Relaxed surfaces of Ni4Al3Si (R3)

Miller indices refer to the conventional cell with roughly a = 6.5 Å, c = 7.7 Å. A slab's termination, or an adsorbate's site, needn't be the most stable one. Unless it was free, the lattice is the bulk crystal's, which may come from another functional.

A (21-31) slab (15 Al, 20 Ni and 5 Si atoms), relaxed in RPBE with the first 20 atoms held:
40
Lattice="4.6258 0 0 -0.2126 10.2779 0 0 0 22.9224" pbc="T T F"
Si 3.209 4.248 5.889
Al 2.17 7.002 5.961
Al -0.09 8.63 6.002
Ni 2.195 9.499 5.989
Ni 3.212 1.956 6.085
Al 0.875 1.094 6.165
Ni 0.93 3.591 6.194
Ni 4.471 6.124 6.385
Si 3.28 0.192 7.821
Ni 2.241 5.424 7.887
Al 2.247 2.881 8.092
Ni 3.135 8.093 8.077
Al -0.042 4.53 8.23
Ni 0.793 9.727 8.265
Ni 4.553 2.014 8.432
Al 0.763 7.257 8.439
Ni 2.334 1.289 9.949
Si 3.096 6.358 9.902
Ni 3.186 3.98 10.131
Al 2.136 9.044 10.17
Al 0.043 0.403 10.294
Ni 0.857 5.594 10.334
Al 0.819 3.117 10.543
Ni 4.425 8.148 10.536
Si 3.144 2.193 12.011
Ni 2.201 7.428 11.992
Ni 3.048 10.125 12.181
Al 2.192 4.907 12.256
Ni 0.923 1.454 12.422
Al -0.102 6.546 12.401
Ni 4.449 4.005 12.638
Al 0.721 9.264 12.611
Ni 2.193 3.252 14.021
Si 3.058 8.314 14.142
Ni 3.095 5.991 14.242
Ni 0.803 7.611 14.424
Al 2.241 0.71 14.477
Al 4.507 2.363 14.518
Ni 4.315 10.181 14.533
Al 0.781 5.159 14.726

A (21-31) slab with Cl added as an adsorbate (30 Al, 1 Cl, 40 Ni and 10 Si atoms), relaxed in RPBE with the first 40 atoms held:
81
Lattice="9.2517 0 0 -0.2126 10.2779 0 0 0 22.9224" pbc="T T F"
Si 3.209 4.248 5.889
Si 7.835 4.248 5.889
Al 2.17 7.002 5.961
Al 6.796 7.002 5.961
Al -0.09 8.63 6.002
Al 4.536 8.63 6.002
Ni 2.195 9.499 5.989
Ni 6.821 9.499 5.989
Ni 3.212 1.956 6.085
Ni 7.838 1.956 6.085
Al 0.875 1.094 6.165
Al 5.501 1.094 6.165
Ni 0.93 3.591 6.194
Ni 5.555 3.591 6.194
Ni 4.471 6.124 6.385
Ni 9.097 6.124 6.385
Si 3.28 0.192 7.821
Si 7.906 0.192 7.821
Ni 2.241 5.424 7.887
Ni 6.867 5.424 7.887
Al 2.247 2.881 8.092
Al 6.873 2.881 8.092
Ni 3.135 8.093 8.077
Ni 7.761 8.093 8.077
Al -0.042 4.53 8.23
Al 4.584 4.53 8.23
Ni 0.793 9.727 8.265
Ni 5.418 9.727 8.265
Ni 4.553 2.014 8.432
Ni 9.179 2.014 8.432
Al 0.763 7.257 8.439
Al 5.389 7.257 8.439
Ni 2.334 1.289 9.949
Ni 6.96 1.289 9.949
Si 3.096 6.358 9.902
Si 7.722 6.358 9.902
Ni 3.186 3.98 10.131
Ni 7.812 3.98 10.131
Al 2.136 9.044 10.17
Al 6.762 9.044 10.17
Al 0.046 0.403 10.303
Al 4.664 0.402 10.298
Ni 0.86 5.589 10.332
Ni 5.482 5.591 10.332
Al 0.822 3.109 10.543
Al 5.442 3.114 10.541
Ni 4.423 8.148 10.539
Ni 9.054 8.151 10.536
Si 3.15 2.201 11.993
Si 7.769 2.199 11.997
Ni 2.199 7.425 11.99
Ni 6.825 7.42 11.978
Ni 3.043 10.125 12.206
Ni 7.709 10.121 12.22
Al 2.19 4.899 12.257
Al 6.814 4.904 12.253
Ni 5.547 1.451 12.417
Al -0.107 6.537 12.385
Al 4.523 6.531 12.393
Ni 0.949 1.437 12.456
Ni 4.448 3.998 12.647
Ni 9.076 4.015 12.601
Al 0.727 9.263 12.627
Al 5.364 9.262 12.597
Ni 2.191 3.234 14.027
Ni 6.819 3.248 14.014
Si 3.11 8.271 14.106
Si 7.683 8.279 14.11
Ni 3.108 5.961 14.242
Ni 7.736 5.966 14.24
Ni 0.826 7.55 14.389
Ni 5.446 7.586 14.402
Al 6.859 0.733 14.467
Al 4.52 2.368 14.525
Al 9.11 2.408 14.472
Ni 4.33 10.164 14.511
Al 2.288 0.776 14.564
Ni 8.914 10.145 14.612
Al 0.789 5.124 14.734
Al 5.419 5.146 14.73
Cl 0.976 10.241 16.487

A (21-31) slab with Cl added as an adsorbate (30 Al, 1 Cl, 40 Ni and 10 Si atoms), relaxed in RPBE with the first 40 atoms held:
81
Lattice="9.2517 0 0 -0.2126 10.2779 0 0 0 22.9224" pbc="T T F"
Al 0.792 5.177 5.704
Al 5.418 5.177 5.704
Al 4.517 2.38 5.921
Al 9.143 2.38 5.921
Ni 4.322 10.201 5.896
Ni 8.948 10.201 5.896
Al 2.248 0.73 5.954
Al 6.874 0.73 5.954
Ni 0.81 7.63 6.006
Ni 5.435 7.63 6.006
Ni 3.106 6.008 6.186
Ni 7.732 6.008 6.186
Si 3.063 8.332 6.282
Si 7.689 8.332 6.282
Ni 2.206 3.268 6.41
Ni 6.832 3.268 6.41
Ni 4.467 4.026 7.797
Ni 9.093 4.026 7.797
Al 0.72 9.279 7.82
Al 5.346 9.279 7.82
Ni 0.939 1.473 8.014
Ni 5.565 1.473 8.014
Al -0.094 6.564 8.03
Al 4.531 6.564 8.03
Al 2.203 4.922 8.17
Al 6.829 4.922 8.17
Ni 3.046 10.148 8.243
Ni 7.671 10.148 8.243
Si 3.167 2.228 8.439
Si 7.793 2.228 8.439
Ni 2.207 7.442 8.429
Ni 6.832 7.442 8.429
Al 0.834 3.127 9.902
Al 5.46 3.127 9.902
Ni 4.411 8.161 9.909
Ni 9.037 8.161 9.909
Al 0.038 0.408 10.124
Al 4.664 0.408 10.124
Ni 0.868 5.603 10.092
Ni 5.494 5.603 10.092
Ni 3.187 3.975 10.27
Ni 7.809 3.981 10.276
Al 2.145 9.058 10.275
Al 6.757 9.065 10.273
Ni 2.342 1.302 10.507
Ni 6.966 1.306 10.512
Si 3.102 6.362 10.516
Si 7.718 6.364 10.521
Ni 4.569 2.022 11.978
Ni 9.197 2.02 11.976
Al 0.772 7.288 12.002
Al 5.391 7.291 12.01
Al -0.046 4.547 12.188
Al 4.583 4.548 12.191
Ni 0.829 9.749 12.196
Ni 5.396 9.749 12.2
Al 2.254 2.91 12.326
Al 6.887 2.922 12.33
Ni 7.761 8.098 12.343
Ni 3.147 8.118 12.413
Ni 2.242 5.427 12.49
Ni 6.863 5.45 12.543
Si 3.275 0.215 12.629
Si 7.924 0.204 12.594
Ni 4.462 6.161 14.04
Ni 9.086 6.15 14.034
Al 0.891 1.143 14.224
Al 5.58 1.162 14.202
Ni 0.948 3.637 14.23
Ni 5.569 3.639 14.231
Ni 3.25 2.016 14.312
Ni 7.882 2.015 14.329
Al 2.141 6.933 14.438
Al -0.122 8.651 14.415
Ni 6.828 9.522 14.413
Si 7.84 4.29 14.545
Al 6.798 7.013 14.479
Al 4.575 8.616 14.521
Ni 2.144 9.525 14.513
Si 3.217 4.301 14.553
Cl 3.41 9.393 16.42

A (21-31) slab with Cl added as an adsorbate (30 Al, 1 Cl, 40 Ni and 10 Si atoms), relaxed in RPBE with the first 40 atoms held:
81
Lattice="9.2517 0 0 -0.2126 10.2779 0 0 0 22.9224" pbc="T T F"
Si 3.209 4.248 5.889
Si 7.835 4.248 5.889
Al 2.17 7.002 5.961
Al 6.796 7.002 5.961
Al -0.09 8.63 6.002
Al 4.536 8.63 6.002
Ni 2.195 9.499 5.989
Ni 6.821 9.499 5.989
Ni 3.212 1.956 6.085
Ni 7.838 1.956 6.085
Al 0.875 1.094 6.165
Al 5.501 1.094 6.165
Ni 0.93 3.591 6.194
Ni 5.555 3.591 6.194
Ni 4.471 6.124 6.385
Ni 9.097 6.124 6.385
Si 3.28 0.192 7.821
Si 7.906 0.192 7.821
Ni 2.241 5.424 7.887
Ni 6.867 5.424 7.887
Al 2.247 2.881 8.092
Al 6.873 2.881 8.092
Ni 3.135 8.093 8.077
Ni 7.761 8.093 8.077
Al -0.042 4.53 8.23
Al 4.584 4.53 8.23
Ni 0.793 9.727 8.265
Ni 5.418 9.727 8.265
Ni 4.553 2.014 8.432
Ni 9.179 2.014 8.432
Al 0.763 7.257 8.439
Al 5.389 7.257 8.439
Ni 2.334 1.289 9.949
Ni 6.96 1.289 9.949
Si 3.096 6.358 9.902
Si 7.722 6.358 9.902
Ni 3.186 3.98 10.131
Ni 7.812 3.98 10.131
Al 2.136 9.044 10.17
Al 6.762 9.044 10.17
Al 0.045 0.407 10.302
Al 4.669 0.399 10.291
Ni 0.854 5.588 10.342
Ni 5.484 5.588 10.332
Al 5.45 3.114 10.54
Ni 4.426 8.147 10.53
Ni 9.051 8.148 10.53
Al 0.812 3.115 10.573
Si 3.145 2.178 11.992
Si 7.774 2.191 12.016
Ni 2.2 7.429 11.977
Ni 6.829 7.425 11.982
Ni 3.048 10.117 12.177
Ni 7.672 10.119 12.179
Al 2.187 4.922 12.265
Al 6.827 4.905 12.251
Ni 5.549 1.442 12.412
Al -0.098 6.545 12.407
Al 4.522 6.542 12.396
Ni 0.892 1.462 12.472
Ni 4.455 3.999 12.618
Al 0.716 9.26 12.607
Al 5.346 9.255 12.609
Ni 9.083 3.988 12.741
Ni 2.224 3.224 13.94
Ni 6.79 3.235 13.988
Si 3.059 8.296 14.136
Si 7.687 8.313 14.131
Ni 3.083 5.986 14.24
Ni 7.708 5.996 14.224
Ni 0.806 7.608 14.425
Ni 5.436 7.598 14.415
Al 2.246 0.676 14.478
Al 6.867 0.707 14.478
Al 4.502 2.339 14.496
Ni 4.319 10.158 14.541
Ni 8.94 10.181 14.536
Al 9.089 2.372 14.661
Al 5.391 5.147 14.712
Al 0.776 5.164 14.816
Cl 0.373 3.654 16.643

A (21-31) slab with OH added as an adsorbate (30 Al, 1 H, 40 Ni, 1 O and 10 Si atoms), relaxed in RPBE with the first 40 atoms held:
82
Lattice="9.2517 0 0 -0.2126 10.2779 0 0 0 22.9224" pbc="T T F"
Si 3.209 4.248 5.889
Si 7.835 4.248 5.889
Al 2.17 7.002 5.961
Al 6.796 7.002 5.961
Al -0.09 8.63 6.002
Al 4.536 8.63 6.002
Ni 2.195 9.499 5.989
Ni 6.821 9.499 5.989
Ni 3.212 1.956 6.085
Ni 7.838 1.956 6.085
Al 0.875 1.094 6.165
Al 5.501 1.094 6.165
Ni 0.93 3.591 6.194
Ni 5.555 3.591 6.194
Ni 4.471 6.124 6.385
Ni 9.097 6.124 6.385
Si 3.28 0.192 7.821
Si 7.906 0.192 7.821
Ni 2.241 5.424 7.887
Ni 6.867 5.424 7.887
Al 2.247 2.881 8.092
Al 6.873 2.881 8.092
Ni 3.135 8.093 8.077
Ni 7.761 8.093 8.077
Al -0.042 4.53 8.23
Al 4.584 4.53 8.23
Ni 0.793 9.727 8.265
Ni 5.418 9.727 8.265
Ni 4.553 2.014 8.432
Ni 9.179 2.014 8.432
Al 0.763 7.257 8.439
Al 5.389 7.257 8.439
Ni 2.334 1.289 9.949
Ni 6.96 1.289 9.949
Si 3.096 6.358 9.902
Si 7.722 6.358 9.902
Ni 3.186 3.98 10.131
Ni 7.812 3.98 10.131
Al 2.136 9.044 10.17
Al 6.762 9.044 10.17
Al 0.047 0.406 10.305
Al 4.669 0.398 10.292
Ni 0.852 5.59 10.34
Ni 5.48 5.591 10.332
Al 5.452 3.115 10.537
Ni 4.425 8.146 10.532
Ni 9.052 8.149 10.533
Al 0.815 3.115 10.57
Si 3.149 2.178 11.982
Si 7.777 2.19 12.016
Ni 2.199 7.432 11.982
Ni 6.83 7.43 11.986
Al 6.827 4.912 12.245
Ni 3.047 10.117 12.179
Ni 7.673 10.118 12.184
Al 2.184 4.926 12.264
Ni 5.552 1.443 12.41
Al -0.096 6.545 12.408
Al 4.518 6.544 12.404
Ni 0.888 1.468 12.477
Ni 4.464 4.005 12.607
Al 0.714 9.259 12.62
Al 5.345 9.257 12.611
Ni 9.08 3.993 12.712
Ni 2.26 3.209 13.908
Ni 6.79 3.241 13.979
Si 3.058 8.29 14.141
Si 7.696 8.32 14.137
Ni 7.703 6.001 14.22
Ni 3.069 5.974 14.252
Ni 0.805 7.587 14.433
Ni 5.44 7.601 14.419
Al 2.248 0.682 14.473
Al 6.868 0.718 14.481
Al 4.511 2.341 14.494
Ni 4.32 10.155 14.544
Ni 8.939 10.205 14.549
Al 9.09 2.409 14.677
Al 5.387 5.147 14.708
Al 0.755 5.127 14.828
O 0.32 3.692 16.052
H 0.966 3.445 16.737

A (21-31) slab with OH added as an adsorbate (30 Al, 1 H, 40 Ni, 1 O and 10 Si atoms), relaxed in RPBE with the first 40 atoms held:
82
Lattice="9.2517 0 0 -0.2126 10.2779 0 0 0 22.9224" pbc="T T F"
Si 3.209 4.248 5.889
Si 7.835 4.248 5.889
Al 2.17 7.002 5.961
Al 6.796 7.002 5.961
Al -0.09 8.63 6.002
Al 4.536 8.63 6.002
Ni 2.195 9.499 5.989
Ni 6.821 9.499 5.989
Ni 3.212 1.956 6.085
Ni 7.838 1.956 6.085
Al 0.875 1.094 6.165
Al 5.501 1.094 6.165
Ni 0.93 3.591 6.194
Ni 5.555 3.591 6.194
Ni 4.471 6.124 6.385
Ni 9.097 6.124 6.385
Si 3.28 0.192 7.821
Si 7.906 0.192 7.821
Ni 2.241 5.424 7.887
Ni 6.867 5.424 7.887
Al 2.247 2.881 8.092
Al 6.873 2.881 8.092
Ni 3.135 8.093 8.077
Ni 7.761 8.093 8.077
Al -0.042 4.53 8.23
Al 4.584 4.53 8.23
Ni 0.793 9.727 8.265
Ni 5.418 9.727 8.265
Ni 4.553 2.014 8.432
Ni 9.179 2.014 8.432
Al 0.763 7.257 8.439
Al 5.389 7.257 8.439
Ni 2.334 1.289 9.949
Ni 6.96 1.289 9.949
Si 3.096 6.358 9.902
Si 7.722 6.358 9.902
Ni 3.186 3.98 10.131
Ni 7.812 3.98 10.131
Al 2.136 9.044 10.17
Al 6.762 9.044 10.17
Al 0.047 0.404 10.306
Al 4.663 0.4 10.3
Ni 0.86 5.589 10.329
Ni 5.48 5.592 10.333
Al 0.823 3.109 10.542
Al 5.442 3.114 10.541
Ni 4.423 8.148 10.535
Ni 9.052 8.152 10.534
Si 3.153 2.201 11.993
Si 7.772 2.195 11.998
Ni 2.199 7.425 11.988
Ni 6.826 7.424 11.982
Al 6.812 4.907 12.249
Ni 3.036 10.127 12.215
Ni 7.705 10.12 12.219
Al 2.191 4.904 12.255
Ni 5.55 1.449 12.418
Al -0.109 6.535 12.378
Al 4.521 6.538 12.396
Ni 0.955 1.439 12.463
Ni 4.446 4 12.643
Ni 9.075 4.018 12.592
Al 0.723 9.262 12.627
Al 5.357 9.261 12.595
Ni 2.19 3.234 14.024
Ni 6.818 3.253 14.008
Si 3.093 8.278 14.126
Si 7.691 8.275 14.123
Ni 3.107 5.966 14.241
Ni 7.737 5.962 14.237
Ni 0.816 7.541 14.382
Ni 5.45 7.594 14.407
Al 6.872 0.728 14.464
Al 4.533 2.373 14.523
Al 9.101 2.417 14.462
Ni 4.344 10.162 14.517
Al 2.313 0.797 14.593
Ni 8.917 10.125 14.619
Al 0.79 5.125 14.73
Al 5.417 5.152 14.725
O 1.3 0.207 16.024
H 1.388 9.664 16.448
